Relaxed structures: Cmcm ZrSi2(021) on I4/mmm Nd2O2Te(103)

5 cells of ZrSi2(021) on 4 of Nd2O2Te(103), with [11-2] along [010]; the film is strained by −1.5% and −4.5% in the plane and +1.7% along its normal. The learned potential PET-MAD placed the film on the substrate, for up to three pairs of terminations. DFT then relaxed up to 6 Å on each side of the interface, with the rest of the substrate held and the rest of the film rigid, and the same atoms of each slab alone.

The interface (56 Nd, 56 O, 80 Si, 28 Te and 40 Zr atoms), relaxed in r2SCAN+rVV10:
260
Lattice="8.0912 0 0 -4.0456 17.6846 0 0 0 48" pbc="T T F"
O 2.025 3.983 7.242
O 6.07 3.983 7.242
O 0.002 12.826 7.242
O 4.048 12.826 7.242
Te 2.017 7.786 7.939
Te 6.063 7.786 7.939
Te -0.006 16.628 7.939
Te 4.04 16.628 7.939
Nd 2.021 1.726 7.955
Nd 6.067 1.726 7.955
Nd -0.004 4.866 7.963
Nd 4.042 4.866 7.963
Nd -0.001 10.568 7.955
Nd 4.044 10.568 7.955
Nd -2.027 13.708 7.963
Nd 2.019 13.708 7.963
O 0 2.642 8.718
O 4.045 2.642 8.718
O -2.023 11.484 8.718
O 2.023 11.484 8.718
O 2.024 1.303 10.23
O 6.069 1.303 10.23
O 0.001 10.145 10.23
O 4.047 10.145 10.23
Te 2.023 5.015 10.925
Te 6.069 5.015 10.925
Nd -0.002 7.848 10.858
Nd 4.044 7.848 10.858
Te 0.001 13.857 10.925
Te 4.046 13.857 10.925
Nd -2.024 16.691 10.858
Nd 2.021 16.691 10.858
Nd 0 2.17 11.078
Nd 4.045 2.17 11.078
Nd -2.023 11.012 11.078
Nd 2.023 11.012 11.078
O 2.023 8.751 11.714
O 6.068 8.751 11.714
O 0 17.593 11.714
O 4.046 17.593 11.714
O 0 7.379 13.233
O 4.046 7.379 13.233
O -2.023 16.221 13.233
O 2.023 16.221 13.233
Nd 0 5.143 13.904
Nd 4.046 5.143 13.904
Nd -2.023 13.985 13.904
Nd 2.023 13.985 13.904
Te 2.023 2.264 13.969
Te 6.068 2.264 13.969
Nd 2.023 8.226 14.033
Nd 6.068 8.226 14.033
Te 0 11.106 13.969
Te 4.046 11.106 13.969
Nd 0 17.069 14.033
Nd 4.046 17.069 14.033
O 2.023 5.99 14.704
O 6.068 5.99 14.704
O 0 14.833 14.704
O 4.046 14.833 14.704
O 0 4.602 16.175
O 4.046 4.602 16.175
O -2.023 13.445 16.175
O 2.023 13.445 16.175
Nd 0 2.367 16.847
Nd 4.046 2.367 16.847
Nd -2.023 11.209 16.847
Nd 2.023 11.209 16.847
Te 0 8.329 16.911
Te 4.046 8.329 16.911
Te -2.023 17.172 16.911
Te 2.023 17.172 16.911
Nd 2.023 5.45 16.975
Nd 6.068 5.45 16.975
Nd 0 14.292 16.975
Nd 4.046 14.292 16.975
O 2.023 3.214 17.647
O 6.068 3.214 17.647
O 0 12.056 17.647
O 4.046 12.056 17.647
O 0 1.826 19.118
O 4.046 1.826 19.118
O -2.023 10.668 19.118
O 2.023 10.668 19.118
Nd 2.023 8.432 19.79
Nd 6.068 8.432 19.79
Nd 0 17.275 19.79
Nd 4.046 17.275 19.79
Nd 2.023 2.673 19.917
Nd 6.068 2.673 19.917
Te 0 5.553 19.854
Te 4.046 5.553 19.854
Nd 0 11.516 19.917
Nd 4.046 11.516 19.917
Te -2.023 14.395 19.854
Te 2.023 14.395 19.854
O 2.023 0.438 20.589
O 6.068 0.438 20.589
O 0 9.28 20.589
O 4.046 9.28 20.589
O -0.007 16.724 22.047
O 4.025 16.687 22.027
O 2.05 7.871 22.056
O 6.086 7.905 22.112
Nd -0.017 14.525 22.745
Te 0.05 2.83 22.777
Te 4.092 2.821 22.844
Nd 2.089 5.655 22.834
Nd 6.112 5.652 22.819
Nd 0.048 8.717 22.846
Te 1.963 11.646 22.808
Nd 3.988 14.492 22.813
Nd 4.042 8.754 22.866
Nd -2.054 17.585 22.856
Nd 2.029 17.588 22.862
Te -2.112 11.533 22.955
O -2.067 15.325 23.513
O 0.04 6.516 23.63
O 4.116 6.561 23.646
O 1.997 15.348 23.584
O -0.065 14.028 25.025
O 2.157 5.099 25.097
O 6.123 5.096 25.106
O 3.981 13.964 25.178
Te 0.016 0.032 25.545
Te 4.065 0.021 25.584
Te 1.993 8.961 25.59
Nd -0.191 11.793 25.568
Nd 2.146 2.847 25.745
Nd 6.246 2.789 25.759
Nd -2.08 15.014 25.809
Nd 0.071 5.862 25.931
Nd 1.938 14.922 25.895
Nd 4.146 5.949 25.951
Nd 4.04 11.853 26.084
O 0.135 3.604 26.378
Te -2.031 9.079 26.461
O 1.786 12.501 26.579
O 4.258 3.626 26.706
O -1.911 12.817 26.776
Si 2.949 1.129 28.235
Si 1.514 8.321 28.232
Si 1.099 12.022 28.16
Si 2.067 5.057 28.309
Si -0.215 15.498 28.339
Si 5.806 5.789 28.714
Si 6.481 2.033 28.802
Zr 4.176 3.483 28.803
Si 4.81 9.169 28.814
Si 3.284 16.155 28.771
Si 3.909 12.724 28.894
Zr -1.472 13.13 28.859
Zr -0.569 9.771 29.25
Zr 0.89 2.718 29.318
Zr -2.33 16.837 29.472
Zr 0.148 6.266 29.566
Zr 0.933 17.605 29.641
Zr 3.433 6.98 29.691
Zr 2.609 10.491 29.732
Zr 1.732 14.118 29.75
Si 6.695 4.04 30.244
Si 5.24 11.159 30.24
Si 7.592 0.492 30.266
Si 6.032 7.633 30.292
Si 4.404 14.628 30.297
Si 2.788 1.345 30.615
Si 2.034 4.744 30.633
Si 0.289 11.896 30.608
Si 1.172 8.356 30.689
Si -0.582 15.284 30.664
Si 4.871 1.855 31.513
Si 4.13 5.176 31.548
Si 3.249 8.8 31.648
Si 2.383 12.345 31.645
Si 1.578 15.907 31.63
Si -0.058 2.469 31.982
Si -1.643 9.553 31.972
Si -2.451 13.069 31.975
Si -3.323 16.63 32.021
Si -0.862 5.986 32.062
Zr -0.751 17.21 32.644
Zr 2.514 3.052 32.684
Zr 1.716 6.582 32.673
Zr 0.899 10.14 32.688
Zr 0.079 13.658 32.704
Zr 6.601 0.314 32.961
Zr 5.827 3.818 33.008
Zr 5.016 7.349 32.958
Zr 4.227 10.904 32.95
Zr 3.403 14.43 32.963
Si 1.123 0.88 33.669
Si 0.314 4.417 33.669
Si -0.495 7.954 33.669
Si -1.304 11.491 33.669
Si -2.113 15.028 33.669
Si 4.302 1.609 34.003
Si 3.493 5.146 34.003
Si 2.684 8.683 34.003
Si 1.875 12.22 34.003
Si 1.066 15.757 34.003
Si 6.381 2.088 34.966
Si 5.571 5.625 34.966
Si 4.762 9.162 34.966
Si 3.953 12.699 34.966
Si 3.144 16.236 34.966
Si 1.468 2.82 35.297
Si 0.659 6.357 35.297
Si -0.15 9.894 35.297
Si -0.959 13.431 35.297
Si -1.768 16.968 35.297
Zr 4.038 3.412 35.987
Zr 3.229 6.949 35.987
Zr 2.42 10.485 35.987
Zr 1.611 14.022 35.987
Zr 0.802 17.559 35.987
Zr 0.091 0.641 36.263
Zr -0.719 4.178 36.263
Zr -1.528 7.715 36.263
Zr -2.337 11.252 36.263
Zr -3.146 14.789 36.263
Si 2.643 1.23 36.961
Si 1.834 4.767 36.961
Si 1.024 8.304 36.961
Si 0.215 11.841 36.961
Si -0.594 15.378 36.961
Si 5.783 1.951 37.379
Si 4.974 5.488 37.379
Si 4.165 9.025 37.379
Si 3.355 12.562 37.379
Si 2.546 16.099 37.379
Si -0.196 2.437 38.293
Si -1.005 5.974 38.293
Si -1.814 9.511 38.293
Si -2.623 13.048 38.293
Si -3.432 16.585 38.293
Si 3.066 3.189 38.66
Si 2.257 6.726 38.66
Si 1.448 10.263 38.66
Si 0.639 13.8 38.66
Si -0.17 17.337 38.66
Zr 6.462 0.247 39.389
Zr 5.653 3.784 39.389
Zr 4.844 7.321 39.389
Zr 4.035 10.858 39.389
Zr 3.226 14.395 39.389
Zr 1.653 1.001 39.58
Zr 0.844 4.538 39.58
Zr 0.034 8.075 39.58
Zr -0.775 11.612 39.58
Zr -1.584 15.149 39.58
Si 4.151 1.575 40.175
Si 3.342 5.112 40.175
Si 2.533 8.649 40.175
Si 1.724 12.185 40.175
Si 0.915 15.722 40.175
Si -0.401 2.39 40.652
Si -1.21 5.927 40.652
Si -2.019 9.464 40.652
Si -2.828 13.001 40.652
Si -3.638 16.538 40.652

The strained slab of Cmcm ZrSi2(021) alone (80 Si and 40 Zr atoms), relaxed in r2SCAN+rVV10:
120
Lattice="8.0912 0 0 -4.0456 17.6846 0 0 0 25.6" pbc="T T F"
Si 3.034 1.326 6.641
Si 2.225 4.863 6.641
Si 1.416 8.4 6.641
Si 0.607 11.937 6.641
Si -0.202 15.473 6.641
Si 6.552 2.124 7.071
Si 5.743 5.661 7.071
Si 4.934 9.197 7.071
Si 4.125 12.735 7.071
Si 3.316 16.271 7.071
Zr 0.963 2.702 7.72
Zr 0.154 6.239 7.72
Zr -0.655 9.776 7.72
Zr -1.464 13.313 7.72
Zr -2.273 16.85 7.72
Zr 4.222 3.475 7.931
Zr 3.413 7.012 7.931
Zr 2.604 10.549 7.931
Zr 1.795 14.086 7.931
Zr 0.986 17.623 7.931
Si 7.627 0.526 8.602
Si 6.818 4.063 8.602
Si 6.009 7.599 8.602
Si 5.199 11.136 8.602
Si 4.39 14.673 8.602
Si 2.822 1.278 8.985
Si 2.012 4.815 8.985
Si 1.203 8.352 8.985
Si 0.394 11.889 8.985
Si -0.415 15.426 8.985
Si 4.93 1.766 9.908
Si 4.121 5.303 9.908
Si 3.312 8.84 9.908
Si 2.502 12.377 9.908
Si 1.693 15.914 9.908
Si -0.04 2.473 10.322
Si -0.849 6.01 10.322
Si -1.658 9.546 10.322
Si -2.467 13.083 10.322
Si -3.276 16.62 10.322
Zr 2.53 3.07 10.995
Zr 1.721 6.606 10.995
Zr 0.912 10.143 10.995
Zr 0.103 13.68 10.995
Zr -0.706 17.217 10.995
Zr 6.656 0.303 11.308
Zr 5.846 3.84 11.308
Zr 5.037 7.377 11.308
Zr 4.228 10.914 11.308
Zr 3.419 14.451 11.308
Si 1.143 0.895 11.988
Si 0.334 4.432 11.988
Si -0.475 7.969 11.988
Si -1.285 11.506 11.988
Si -2.094 15.043 11.988
Si 4.322 1.624 12.322
Si 3.512 5.161 12.322
Si 2.703 8.697 12.322
Si 1.894 12.235 12.322
Si 1.085 15.771 12.322
Si 6.4 2.103 13.285
Si 5.591 5.64 13.285
Si 4.782 9.177 13.285
Si 3.973 12.714 13.285
Si 3.164 16.251 13.285
Si 1.488 2.835 13.616
Si 0.679 6.372 13.616
Si -0.13 9.909 13.616
Si -0.939 13.446 13.616
Si -1.748 16.983 13.616
Zr 4.058 3.426 14.306
Zr 3.249 6.963 14.306
Zr 2.44 10.5 14.306
Zr 1.63 14.037 14.306
Zr 0.821 17.574 14.306
Zr 0.11 0.656 14.582
Zr -0.699 4.193 14.582
Zr -1.508 7.73 14.582
Zr -2.317 11.267 14.582
Zr -3.126 14.804 14.582
Si 2.662 1.245 15.279
Si 1.853 4.782 15.279
Si 1.044 8.319 15.279
Si 0.235 11.856 15.279
Si -0.574 15.393 15.279
Si 5.803 1.966 15.698
Si 4.993 5.503 15.698
Si 4.184 9.04 15.698
Si 3.375 12.577 15.698
Si 2.566 16.114 15.698
Si -0.176 2.452 16.612
Si -0.985 5.989 16.612
Si -1.794 9.526 16.612
Si -2.603 13.063 16.612
Si -3.413 16.599 16.612
Si 3.086 3.204 16.979
Si 2.277 6.741 16.979
Si 1.468 10.278 16.979
Si 0.659 13.815 16.979
Si -0.15 17.352 16.979
Zr 6.482 0.262 17.708
Zr 5.673 3.799 17.708
Zr 4.863 7.336 17.708
Zr 4.054 10.873 17.708
Zr 3.245 14.41 17.708
Zr 1.673 1.016 17.899
Zr 0.863 4.553 17.899
Zr 0.054 8.09 17.899
Zr -0.755 11.627 17.899
Zr -1.564 15.164 17.899
Si 4.171 1.59 18.494
Si 3.362 5.127 18.494
Si 2.553 8.663 18.494
Si 1.744 12.2 18.494
Si 0.934 15.737 18.494
Si -0.381 2.405 18.971
Si -1.19 5.942 18.971
Si -2 9.479 18.971
Si -2.809 13.016 18.971
Si -3.618 16.552 18.971
